Relaxed structures from a DFT study of interstitial H in amorphous InGaZnO4 of low density (5.53 g/cm³)

They can include metastable forms and reference structures, such as a clean host or a free molecule. Learned potentials proposed many of the starting structures, and made any amorphous part.

A periodic cell (24 Ga, 1 H, 24 In, 96 O and 24 Zn atoms, charge -1), relaxed in r2SCAN:
169
Lattice="13.1285 0 0 0 13.1285 0 0 0 13.1285" pbc="T T T"
Zn 6.116 3.561 0.047
O 2.775 2.202 0.085
O 7.528 0.141 0.154
Zn 1.396 0.715 0.204
O 1.213 7.583 0.374
Zn 0.012 10.684 0.366
O 11.262 11.565 0.41
In 5.347 9.934 0.462
Ga 5.789 0.435 0.561
O 0.42 4.004 0.664
O 6.097 8.087 0.735
O 2.831 5.319 0.774
In 10.06 6.447 0.766
O 10.871 8.409 0.948
Zn 9.885 9.958 0.877
O 4.961 11.93 0.909
O 12.831 1.03 0.991
O 5.795 5.22 1.026
O 3.357 9.627 1.041
Zn 9.338 2.836 1.228
O 10.617 4.402 1.282
Zn 0.371 5.961 1.285
O 8.221 10.734 1.326
In 3.025 11.638 1.648
Ga 1.957 8.611 1.722
Zn 3.594 1.95 1.981
Zn 12.98 2.55 1.996
Ga 4.211 5.189 2.024
O 0.515 9.843 2.116
O 2.373 0.424 2.188
O 5.431 1.246 2.176
O 8.77 6.623 2.36
Zn 12.095 8.568 2.363
In 6.73 7.173 2.499
O 12.704 6.724 2.821
O 3.817 3.615 2.908
O 9.658 2.538 3.078
O 4.751 6.524 3.195
O 2.243 7.728 3.254
In 7.8 11.044 3.333
Zn 10.838 4.128 3.378
O 12.701 3.538 3.486
O 7.299 9.009 3.541
O 5.753 11.576 3.641
Ga 5.823 0.321 3.71
O 2.902 11.069 3.668
O 7.653 0.298 3.928
Zn 1.784 0.149 4.031
O 11.102 8.281 4.181
Zn 1.138 10.415 4.23
Ga 8.574 1.849 4.341
In 9.389 6.975 4.31
Ga 3.649 7.516 4.336
O 7.205 6.518 4.511
Ga 12.793 7.343 4.54
O 1.835 1.942 4.6
Ga 4.419 10.736 4.653
O 9.374 11.11 4.685
O 4.623 1.066 4.876
In 3.632 3.086 4.948
O 10.414 5.265 4.877
Ga 0.576 3.205 4.987
O 4.712 8.933 4.951
O 0.55 8.848 5.075
O 7.679 3.248 5.187
O 0.856 12.136 5.209
Ga 6.882 4.936 5.274
Zn 10.354 9.615 5.405
O 1.959 4.336 5.502
In 6.796 8.618 5.522
O 5.154 4.5 5.69
Zn 9.154 12.504 5.913
O 9.254 1.279 5.993
O 13.05 6.243 6
O 8.883 8.199 6.011
O 3.137 6.879 6.052
O 4.53 11.621 6.24
O 12.394 3.164 6.26
H 11.545 13.014 6.33
Ga 1.666 5.813 6.489
Ga 4.361 0.428 6.609
In 11.394 5.004 6.748
O 7.104 10.472 6.656
In 11.196 1.587 6.869
O 7.759 5.156 6.915
Zn 0.389 9.394 6.871
O 11.535 9.938 6.899
Ga 8.271 3.331 7.041
Ga 1.401 12.216 7.014
O 4.032 2.468 7.052
O 1.923 10.467 7.221
Ga 5.261 3.799 7.41
O 6.331 7.715 7.387
O 2.741 0.245 7.472
O 10.006 3.417 7.585
In 4.435 7.051 7.722
Ga 5.772 11.374 7.651
O 10.587 6.691 7.845
In 8.354 6.95 7.771
O 9.43 11.893 7.826
O 5.721 0.111 7.857
Zn 11.506 11.745 7.89
O 6.748 2.902 8.004
Ga 8.395 10.317 7.987
O 0.128 12.492 8.334
O 1.601 5.682 8.356
Zn 2.796 1.947 8.47
O 4.645 5.128 8.514
In 11.186 8.634 8.553
O 0.224 8.537 8.679
Zn 3.016 10.086 8.719
O 1.039 2.414 8.817
O 9.031 8.813 8.816
O 11.247 1.197 8.926
O 11.951 4.747 8.928
O 3.128 8.1 8.908
O 4.824 10.621 9.091
Zn 6.054 1.568 9.195
Ga 1.499 7.321 9.247
O 7.279 11.024 9.28
O 11.538 10.525 9.514
Zn 8.504 12.635 9.46
In 10.7 3.009 9.708
In 0.706 4.204 9.747
Ga 10.701 5.943 9.701
O 8.775 6.099 9.699
In 0.023 0.885 9.902
O 4.23 2.414 9.982
Zn 0.271 10.146 10.014
Zn 6.095 9.496 10.069
O 8.71 2.72 10.264
O 2.028 10.696 10.319
O 7.001 0.427 10.387
In 4.281 4.629 10.491
Zn 5.624 12.109 10.482
O 11.091 7.576 10.555
O 6.74 7.913 10.756
O 0.906 6.857 10.924
O 12.543 2.922 11.012
In 8.818 7.98 10.976
O 10.427 4.676 11.144
O 1.815 0.745 11.202
O 2.279 4.273 11.196
In 8.293 4.583 11.244
O 9.354 12.512 11.232
O 6.186 4.663 11.405
In 10.991 11.086 11.397
Ga 2.376 12.082 11.38
O 4.098 12.786 11.418
O 4.128 6.514 11.462
O 12.286 12.84 11.454
Ga 3.719 1.508 11.564
In 8.438 1.378 11.84
O 6.158 10.626 11.797
Ga 12.613 7.675 11.917
O 12.704 9.553 11.901
O 9.33 9.792 11.952
In 6.052 6.643 12.339
Zn 2.478 6.759 12.297
In 7.986 11.405 12.449
O 8.456 6.446 12.472
O 5.296 1.873 12.608
In 11.734 3.974 12.643
O 10.339 1.719 12.943
O 12.022 6.213 12.922
Ga 11.516 0.307 13.047
O 8.019 3.198 13.003
Ga 2.089 3.898 13.002
O 1.649 11.831 13.121

A periodic cell (24 Ga, 1 H, 24 In, 96 O and 24 Zn atoms, charge -1), relaxed in HSE06:
169
Lattice="13.1285 0 0 0 13.1285 0 0 0 13.1285" pbc="T T T"
Zn 6.131 3.553 0.036
O 7.501 0.126 0.12
O 2.753 2.204 0.076
Zn 1.39 0.708 0.211
O 1.249 7.573 0.389
In 5.317 9.915 0.426
Zn 0.026 10.676 0.362
O 11.282 11.553 0.395
Ga 5.778 0.416 0.562
O 0.428 4.037 0.652
O 6.089 8.087 0.743
O 2.854 5.301 0.773
In 10.036 6.457 0.784
Zn 9.922 9.986 0.878
O 4.964 11.904 0.909
O 12.82 1.036 0.982
O 5.797 5.211 1.016
O 10.834 8.397 1.006
O 3.346 9.638 1.008
Zn 9.368 2.827 1.202
O 10.627 4.413 1.246
Zn 0.396 5.987 1.298
O 8.26 10.762 1.345
In 3.037 11.639 1.648
Ga 1.971 8.617 1.722
Zn 3.6 1.945 1.971
Zn 12.961 2.585 1.954
Ga 4.228 5.175 2.023
O 0.518 9.832 2.108
O 2.376 0.412 2.183
O 5.422 1.214 2.178
O 8.754 6.614 2.377
Zn 12.106 8.549 2.373
In 6.728 7.192 2.512
O 12.74 6.728 2.847
O 3.829 3.606 2.914
O 9.634 2.569 3.072
O 4.758 6.519 3.187
O 2.276 7.779 3.268
In 7.805 11.03 3.335
Zn 10.83 4.118 3.396
O 12.685 3.515 3.484
O 7.292 9.008 3.556
O 2.926 11.039 3.647
Ga 5.836 0.326 3.721
O 5.78 11.582 3.661
O 7.657 0.327 3.935
Zn 1.759 0.164 4.021
O 11.091 8.255 4.194
Zn 1.159 10.397 4.219
Ga 8.576 1.869 4.345
In 9.378 6.963 4.321
Ga 3.669 7.511 4.34
O 7.199 6.515 4.516
O 1.83 1.949 4.601
Ga 12.777 7.341 4.564
Ga 4.437 10.729 4.644
O 9.37 11.107 4.681
O 4.633 1.069 4.883
In 3.627 3.08 4.948
O 10.421 5.276 4.888
Ga 0.57 3.208 4.978
O 4.727 8.928 4.954
O 0.528 8.851 5.081
O 7.697 3.268 5.203
O 0.869 12.121 5.195
Ga 6.878 4.94 5.285
Zn 10.349 9.605 5.4
O 1.955 4.332 5.494
In 6.796 8.609 5.532
O 5.157 4.483 5.689
Zn 9.209 12.52 5.9
O 9.286 1.293 5.975
O 13.053 6.235 6.009
O 8.871 8.186 6.012
O 3.149 6.861 6.051
O 4.528 11.613 6.232
O 12.392 3.171 6.256
H 11.542 13.045 6.301
Ga 1.67 5.803 6.484
Ga 4.354 0.415 6.6
O 7.09 10.45 6.668
In 11.395 5.005 6.754
In 11.202 1.604 6.876
O 7.751 5.171 6.925
Zn 0.38 9.397 6.876
O 11.519 9.927 6.908
Ga 1.39 12.216 7.004
O 4.027 2.471 7.05
Ga 8.271 3.357 7.052
O 1.901 10.475 7.25
O 2.729 0.25 7.443
Ga 5.253 3.796 7.409
O 6.32 7.698 7.386
O 10.003 3.431 7.593
Ga 5.76 11.365 7.649
In 4.432 7.039 7.721
O 10.581 6.693 7.846
In 8.347 6.957 7.777
O 9.426 11.89 7.82
O 5.697 0.099 7.859
Zn 11.503 11.727 7.9
O 6.745 2.911 8
Ga 8.389 10.321 7.983
O 0.111 12.514 8.311
O 1.589 5.673 8.351
Zn 2.795 1.936 8.464
O 4.636 5.124 8.515
In 11.174 8.635 8.554
O 0.21 8.523 8.679
Zn 3.012 10.075 8.735
O 1.044 2.403 8.845
O 9.026 8.818 8.811
O 11.269 1.235 8.924
O 11.953 4.755 8.929
O 3.118 8.082 8.89
O 4.826 10.611 9.089
Zn 6.045 1.569 9.18
Ga 1.49 7.31 9.234
O 7.272 11.026 9.271
O 11.539 10.513 9.525
Zn 8.49 12.625 9.462
In 10.711 3.025 9.717
In 0.707 4.193 9.739
Ga 10.688 5.95 9.684
O 8.766 6.114 9.701
In 0.022 0.872 9.895
O 4.222 2.421 9.997
Zn 0.27 10.114 10.028
Zn 6.109 9.503 10.077
O 8.738 2.722 10.284
O 2.018 10.7 10.325
O 6.999 0.441 10.375
In 4.29 4.636 10.492
O 11.086 7.576 10.542
Zn 5.629 12.114 10.487
O 6.749 7.926 10.793
O 0.913 6.88 10.923
O 12.535 2.968 11.029
In 8.817 7.976 10.985
O 10.422 4.699 11.129
O 1.807 0.732 11.197
O 2.279 4.298 11.188
In 8.297 4.579 11.247
O 9.336 12.483 11.229
O 6.195 4.669 11.399
In 10.981 11.09 11.39
Ga 2.375 12.081 11.384
O 4.092 12.786 11.416
O 12.265 12.846 11.44
O 4.148 6.508 11.466
Ga 3.712 1.505 11.568
In 8.436 1.365 11.837
O 6.167 10.631 11.804
Ga 12.602 7.676 11.882
O 12.697 9.542 11.903
O 9.338 9.785 11.957
Zn 2.489 6.757 12.289
In 6.059 6.635 12.351
O 8.469 6.444 12.472
In 7.992 11.389 12.472
O 5.266 1.866 12.636
In 11.766 4.087 12.615
O 12.017 6.256 12.928
Ga 11.514 0.298 13.046
O 10.284 1.639 12.965
O 8.025 3.191 12.984
Ga 2.095 3.905 12.99
O 1.659 11.831 13.124

A periodic cell (24 Ga, 1 H, 24 In, 96 O and 24 Zn atoms, charge -1), relaxed in r2SCAN:
169
Lattice="13.1285 0 0 0 13.1285 0 0 0 13.1285" pbc="T T T"
O 7.696 0.109 0.127
Ga 11.65 0.317 0.109
O 2.789 2.279 0.147
Zn 6.235 3.527 0.136
O 1.74 11.756 0.061
Zn 0.105 10.611 0.308
Zn 1.545 0.67 0.416
O 1.377 7.443 0.373
O 11.314 11.555 0.449
In 5.684 9.85 0.579
O 3.147 5.307 0.73
Ga 6.01 0.332 0.754
O 0.502 4.148 0.804
In 10.046 6.508 0.824
O 6.24 7.938 0.773
Zn 9.825 10.026 0.856
O 5.187 11.819 1.022
O 10.781 8.47 1.103
O 3.613 9.441 1.092
O 12.965 1.099 1.156
Zn 9.372 2.777 1.242
O 6.028 5.17 1.183
O 7.982 10.584 1.23
O 10.576 4.436 1.295
Zn 0.235 6.098 1.32
Ga 2.143 8.488 1.681
In 3.207 11.462 1.651
Zn 3.964 1.925 1.82
O 0.758 9.738 1.96
O 2.757 0.349 2.064
Ga 4.39 5.142 2.057
Zn 0.222 2.631 2.225
O 5.761 1.177 2.373
Zn 12.09 8.808 2.422
O 8.854 6.452 2.484
In 6.838 6.963 2.552
O 4.007 3.547 2.889
O 12.594 6.963 2.869
O 9.545 2.602 3.115
O 4.82 6.485 3.261
O 2.216 7.436 3.294
In 7.633 10.798 3.3
Zn 10.719 4.188 3.388
H 11.402 11.049 3.395
O 12.623 3.833 3.482
O 6.958 8.885 3.509
O 2.902 10.812 3.599
O 11.841 10.255 3.727
Zn 1.91 0.331 3.797
O 5.727 11.574 3.84
O 1.603 2.222 3.902
Zn 0.893 10.471 3.944
Ga 5.87 0.297 3.963
In 9.668 7.138 4.323
Ga 0.542 7.227 4.308
Ga 3.716 7.427 4.393
O 7.603 0.427 4.543
O 9.242 11.035 4.513
Ga 8.743 1.908 4.572
O 7.363 6.543 4.697
O 0.845 12.251 4.717
Ga 4.307 10.707 4.752
O 4.385 0.948 4.865
In 3.75 3.026 4.865
Ga 0.497 3.332 4.914
O 10.337 5.245 4.969
O 0.731 8.858 5.059
O 4.565 8.889 5.12
Zn 10.404 9.529 5.079
Ga 7.066 4.931 5.425
O 7.939 3.272 5.527
In 6.674 8.567 5.56
O 5.316 4.345 5.663
O 0.245 6 5.688
Zn 8.898 12.455 5.747
O 9.839 1.042 5.798
O 2.039 3.871 5.928
O 3.247 6.621 6.036
O 12.48 3.182 6.329
O 4.173 11.573 6.375
O 8.617 8.634 6.48
O 6.82 10.591 6.457
Ga 0.989 12.388 6.543
Ga 1.809 5.594 6.562
Ga 4.074 0.395 6.666
In 11.412 5.026 6.732
Zn 0.256 9.422 6.772
O 11.408 9.807 6.764
O 2.23 0.564 6.894
In 11.375 1.575 7.042
O 4.023 2.42 7.049
O 12.426 12.903 7.055
O 7.636 5.21 7.195
Ga 8.265 3.463 7.418
Ga 5.259 3.747 7.429
O 1.378 10.837 7.438
O 6.227 7.789 7.528
Zn 2.154 2.399 7.567
O 9.257 11.786 7.637
O 10.053 3.391 7.699
Ga 8.265 10.114 7.665
Ga 5.642 11.369 7.666
Zn 11.242 11.576 7.696
O 10.554 6.691 7.825
In 4.375 7.045 7.831
In 8.261 7.044 7.931
O 5.388 0.091 7.952
O 6.694 2.85 8.149
O 1.647 5.726 8.386
O 4.57 5.072 8.507
In 11.087 8.672 8.523
O 0.123 8.55 8.605
Zn 2.87 10.316 8.557
O 2.98 8.28 8.706
O 12.005 4.815 8.947
O 1.086 2.598 9.025
O 9.034 8.876 9.018
O 7.165 10.879 9.033
O 11.484 1.29 9.127
O 4.685 10.639 9.14
Ga 1.442 7.408 9.169
Zn 5.896 1.502 9.294
Zn 8.371 12.426 9.338
O 11.588 10.65 9.426
Ga 10.7 5.967 9.691
In 10.772 3.087 9.775
O 8.799 6.069 9.753
In 0.745 4.439 9.911
Zn 0.275 10.142 9.919
Zn 6.051 9.456 9.992
O 8.762 2.743 10.247
O 1.95 10.88 10.244
In 0.119 1.212 10.302
O 4.431 2.477 10.295
O 6.974 0.3 10.363
In 4.356 4.585 10.534
O 11.103 7.594 10.537
Zn 5.513 12.044 10.513
O 6.771 7.915 10.739
O 0.865 6.834 10.833
In 8.842 8.033 11.019
O 9.37 12.492 11.053
O 12.66 3.086 11.182
O 10.5 4.696 11.194
O 2.315 4.468 11.326
In 8.359 4.587 11.319
O 4.206 6.562 11.31
O 1.87 0.778 11.371
In 11.059 11.189 11.359
O 6.247 4.666 11.522
Ga 2.391 12.102 11.457
O 4.114 12.789 11.572
O 12.377 12.895 11.584
Ga 3.792 1.523 11.737
In 8.549 1.327 11.758
Ga 12.58 7.671 11.81
O 12.729 9.544 11.835
O 6.186 10.568 11.759
O 9.426 9.86 11.967
Zn 2.567 6.653 12.223
In 6.089 6.652 12.311
In 7.996 11.409 12.306
O 8.517 6.486 12.487
In 11.778 4.031 12.789
O 12.008 6.307 12.949
O 10.414 1.661 12.995
O 5.283 1.813 12.987
O 8.102 3.12 12.965
Ga 2.149 3.977 13.112

A periodic cell (24 Ga, 1 H, 24 In, 96 O and 24 Zn atoms, charge -1), relaxed in HSE06:
169
Lattice="13.1285 0 0 0 13.1285 0 0 0 13.1285" pbc="T T T"
O 7.661 0.096 0.1
Ga 11.64 0.301 0.113
O 2.769 2.275 0.139
Zn 6.253 3.526 0.142
O 1.749 11.752 0.056
Zn 0.115 10.604 0.3
Zn 1.531 0.663 0.416
O 1.415 7.435 0.386
O 11.323 11.539 0.435
In 5.662 9.841 0.558
O 3.159 5.274 0.736
Ga 5.997 0.32 0.76
O 0.501 4.162 0.786
In 10.024 6.514 0.838
O 6.23 7.938 0.778
Zn 9.841 10.033 0.846
O 5.177 11.803 1.017
O 3.61 9.45 1.082
O 12.948 1.092 1.153
Zn 9.403 2.767 1.226
O 6.029 5.161 1.203
O 10.743 8.456 1.153
O 7.989 10.584 1.232
O 10.579 4.447 1.253
Zn 0.253 6.118 1.317
In 3.208 11.463 1.648
Ga 2.154 8.492 1.687
Zn 3.959 1.915 1.829
O 0.761 9.73 1.954
O 2.744 0.337 2.062
Ga 4.393 5.122 2.066
Zn 0.199 2.644 2.213
O 5.759 1.15 2.381
Zn 12.089 8.801 2.431
O 8.834 6.433 2.49
In 6.828 6.957 2.558
O 4.004 3.533 2.915
O 12.62 6.97 2.871
O 9.525 2.63 3.114
O 4.818 6.47 3.265
O 2.233 7.454 3.305
In 7.637 10.761 3.291
Zn 10.702 4.201 3.39
H 11.409 11.056 3.389
O 12.6 3.855 3.469
O 6.957 8.867 3.525
O 2.927 10.8 3.585
O 11.842 10.264 3.717
Zn 1.832 0.345 3.763
O 5.76 11.576 3.848
O 1.528 2.22 3.859
Zn 0.911 10.454 3.94
Ga 5.896 0.298 3.975
In 9.652 7.145 4.319
Ga 0.559 7.227 4.309
Ga 3.729 7.423 4.397
O 9.232 11.04 4.497
O 7.613 0.461 4.57
Ga 8.759 1.927 4.58
O 7.352 6.539 4.702
Ga 4.328 10.705 4.74
O 0.848 12.231 4.716
O 4.437 0.982 4.89
In 3.794 3.035 4.89
Ga 0.481 3.353 4.89
O 10.336 5.265 4.978
O 0.721 8.854 5.064
O 4.576 8.886 5.114
Zn 10.416 9.54 5.061
Ga 7.074 4.937 5.443
O 7.95 3.284 5.54
In 6.674 8.557 5.573
O 5.33 4.345 5.691
O 0.27 5.982 5.665
Zn 8.914 12.469 5.729
O 9.873 1.055 5.782
O 2.047 3.854 5.895
O 3.256 6.608 6.037
O 12.478 3.193 6.319
O 4.189 11.584 6.352
Ga 1.819 5.572 6.547
O 8.592 8.624 6.51
O 6.803 10.57 6.472
Ga 0.991 12.385 6.538
Ga 4.08 0.395 6.66
In 11.395 5.02 6.731
Zn 0.252 9.431 6.776
O 11.403 9.804 6.77
O 2.237 0.562 6.864
In 11.395 1.58 7.034
O 4.023 2.433 7.067
O 12.429 12.904 7.052
O 7.65 5.219 7.205
Ga 8.267 3.474 7.424
O 1.388 10.84 7.43
Ga 5.259 3.754 7.454
O 6.212 7.762 7.526
Zn 2.145 2.38 7.558
O 9.25 11.784 7.626
O 10.052 3.392 7.704
Ga 8.259 10.116 7.665
Ga 5.63 11.365 7.665
Zn 11.241 11.573 7.697
O 10.559 6.69 7.826
In 4.367 7.034 7.828
In 8.252 7.049 7.945
O 5.373 0.085 7.96
O 6.7 2.864 8.16
O 1.631 5.716 8.367
O 4.568 5.077 8.529
In 11.08 8.672 8.515
O 0.116 8.547 8.607
Zn 2.862 10.299 8.579
O 2.974 8.254 8.703
O 12.006 4.815 8.944
O 1.102 2.587 9.038
O 9.039 8.874 9.024
O 7.163 10.876 9.031
O 11.511 1.323 9.113
O 4.685 10.637 9.137
Ga 1.429 7.395 9.152
Zn 5.891 1.508 9.292
Zn 8.36 12.421 9.338
O 11.579 10.646 9.433
Ga 10.695 5.97 9.674
In 10.774 3.096 9.769
O 8.797 6.073 9.754
In 0.752 4.423 9.89
Zn 0.264 10.129 9.933
Zn 6.063 9.467 10.002
O 1.937 10.882 10.25
In 0.11 1.23 10.323
O 4.441 2.495 10.33
O 8.788 2.74 10.271
O 6.971 0.309 10.354
O 11.102 7.592 10.52
Zn 5.513 12.052 10.514
In 4.371 4.594 10.554
O 0.869 6.846 10.825
O 6.786 7.931 10.765
In 8.851 8.033 11.016
O 9.35 12.474 11.055
O 12.653 3.108 11.184
O 10.501 4.708 11.174
O 2.311 4.484 11.319
In 8.37 4.582 11.325
O 4.229 6.553 11.334
O 1.855 0.772 11.369
In 11.045 11.198 11.351
O 6.265 4.682 11.531
Ga 2.387 12.107 11.452
O 4.103 12.801 11.558
O 12.351 12.904 11.576
In 8.55 1.315 11.764
Ga 3.788 1.527 11.751
Ga 12.573 7.672 11.777
O 12.723 9.535 11.834
O 6.186 10.577 11.766
O 9.427 9.858 11.965
Zn 2.576 6.644 12.219
In 6.11 6.658 12.314
In 7.995 11.397 12.32
O 8.534 6.49 12.48
In 11.805 4.128 12.758
O 12.007 6.343 12.949
O 10.361 1.584 13.018
O 5.256 1.814 13.027
O 8.107 3.114 12.954
Ga 2.147 3.974 13.101

A periodic cell (24 Ga, 24 In, 96 O and 24 Zn atoms), relaxed in r2SCAN:
168
Lattice="13.1285 0 0 0 13.1285 0 0 0 13.1285" pbc="T T T"
Ga 11.612 0.344 0.034
O 2.82 2.324 0.098
Zn 6.176 3.564 0.129
O 7.692 0.067 0.245
Zn 1.545 0.688 0.299
Zn 0.136 10.695 0.267
O 11.366 11.607 0.439
O 1.314 7.531 0.477
O 11.068 8.516 0.594
In 5.462 9.868 0.561
O 0.415 4.051 0.725
In 10.081 6.616 0.74
O 6.208 8.031 0.714
Ga 6.005 0.347 0.823
O 2.937 5.34 0.811
O 12.966 1.018 1.09
O 5.88 5.258 1.108
O 5.162 11.832 1.113
Zn 0.287 5.998 1.247
Zn 9.339 2.896 1.317
O 10.551 4.545 1.341
O 3.533 9.51 1.333
Zn 10.289 10.194 1.428
O 8.389 10.583 1.416
In 3.144 11.569 1.696
Ga 2.041 8.547 1.809
Zn 3.901 1.943 1.851
O 2.628 0.44 2
O 0.675 9.839 1.992
Zn 0.062 2.552 2.077
Ga 4.268 5.178 2.069
Zn 12.148 8.536 2.195
O 5.696 1.169 2.434
In 6.762 6.982 2.429
O 8.968 7.168 2.38
O 12.6 6.781 2.829
O 3.968 3.568 2.907
O 9.714 2.623 3.144
O 4.705 6.579 3.216
O 11.258 9.971 3.195
Zn 10.956 4.184 3.344
In 7.684 10.708 3.323
O 12.833 3.683 3.476
O 2.111 7.619 3.472
O 6.918 8.778 3.591
Zn 1.919 0.078 3.841
Zn 0.095 10.569 3.784
O 2.937 11.388 3.762
O 7.422 5.664 3.945
Ga 6 0.273 3.995
O 5.852 11.533 3.966
O 1.836 1.958 4.268
Ga 0.414 7.227 4.331
O 7.802 0.298 4.359
In 9.21 6.702 4.362
Ga 3.696 7.495 4.441
Ga 8.895 1.801 4.52
O 0.479 12.203 4.667
Ga 4.305 10.829 4.805
In 3.722 2.903 4.881
O 10.563 5.282 4.89
O 0.067 8.914 4.903
O 8.985 10.815 4.889
O 4.67 0.978 5.034
Ga 0.616 3.145 4.958
Zn 10.638 9.884 4.997
O 4.521 8.999 5.133
Ga 6.945 4.565 5.239
O 7.854 2.952 5.527
In 6.666 8.752 5.634
O 5.206 4.26 5.69
O 9.977 0.94 5.759
O 0.231 6.098 5.793
Zn 8.922 12.45 5.822
O 8.661 7.957 5.886
O 2.048 3.904 5.965
O 3.224 6.687 6.077
O 12.474 3.154 6.279
O 4.315 11.592 6.479
Ga 0.989 12.309 6.46
Ga 1.814 5.607 6.6
In 11.505 5.029 6.744
Zn 0.245 9.395 6.712
O 2.276 0.449 6.817
Ga 4.155 0.401 6.754
O 7.753 5.153 6.844
O 11.352 9.922 6.765
O 6.92 10.498 6.795
In 11.426 1.554 7.071
O 3.98 2.373 7.176
O 1.518 10.712 7.183
O 12.558 12.913 7.238
Ga 8.255 3.422 7.341
O 6.263 7.665 7.386
Zn 2.104 2.262 7.545
Ga 5.172 3.744 7.481
O 10.04 3.374 7.665
O 10.59 6.696 7.796
In 8.29 6.939 7.751
In 4.38 7.095 7.848
Zn 11.265 11.661 7.808
O 9.271 11.974 7.83
Ga 5.634 11.403 7.856
Ga 8.272 10.39 8.047
O 5.419 0.119 8.112
O 6.687 2.98 8.201
O 1.592 5.72 8.434
O 4.544 5.123 8.526
O 0.119 8.566 8.544
In 11.094 8.677 8.478
Zn 2.871 10.278 8.495
O 2.953 8.255 8.743
O 8.957 8.842 8.726
O 0.951 2.512 8.928
O 11.973 4.802 8.932
O 11.353 1.236 9.139
Ga 1.397 7.41 9.218
O 4.669 10.519 9.173
O 7.148 11.113 9.349
Zn 5.923 1.613 9.359
O 11.541 10.606 9.431
Zn 8.472 12.672 9.551
Ga 10.682 5.981 9.672
O 8.758 6.097 9.665
In 10.71 3.073 9.76
In 0.702 4.342 9.861
Zn 0.265 10.125 9.925
O 1.889 11.029 10.063
Zn 5.963 9.513 10.164
In 0.056 1.145 10.254
O 4.41 2.547 10.318
O 8.741 2.744 10.329
O 7.032 0.518 10.492
In 4.287 4.644 10.549
O 11.031 7.633 10.506
O 6.714 7.918 10.704
Zn 5.749 12.171 10.716
O 0.824 7.032 10.921
In 8.783 8.016 10.946
O 12.582 3.043 11.124
O 10.445 4.729 11.153
O 1.858 0.796 11.341
O 2.228 4.51 11.293
In 8.311 4.604 11.293
O 9.405 12.549 11.275
O 4.125 6.586 11.4
In 11.032 11.112 11.397
Ga 2.422 12.128 11.36
O 6.208 4.688 11.504
O 4.143 12.815 11.512
O 12.351 12.867 11.544
Ga 3.821 1.545 11.74
O 9.361 9.833 11.744
O 12.759 9.641 11.786
In 8.528 1.369 11.914
Ga 12.427 7.785 11.924
O 6.239 10.613 11.902
Zn 2.428 6.74 12.225
In 6.043 6.668 12.3
O 8.477 6.481 12.465
In 8.143 11.302 12.57
In 11.679 4.004 12.744
O 12.035 6.216 12.884
O 5.307 1.806 13.002
O 10.458 1.796 13.034
O 8.067 3.185 13.052
Ga 2.091 3.977 13.066
O 1.81 11.73 13.105
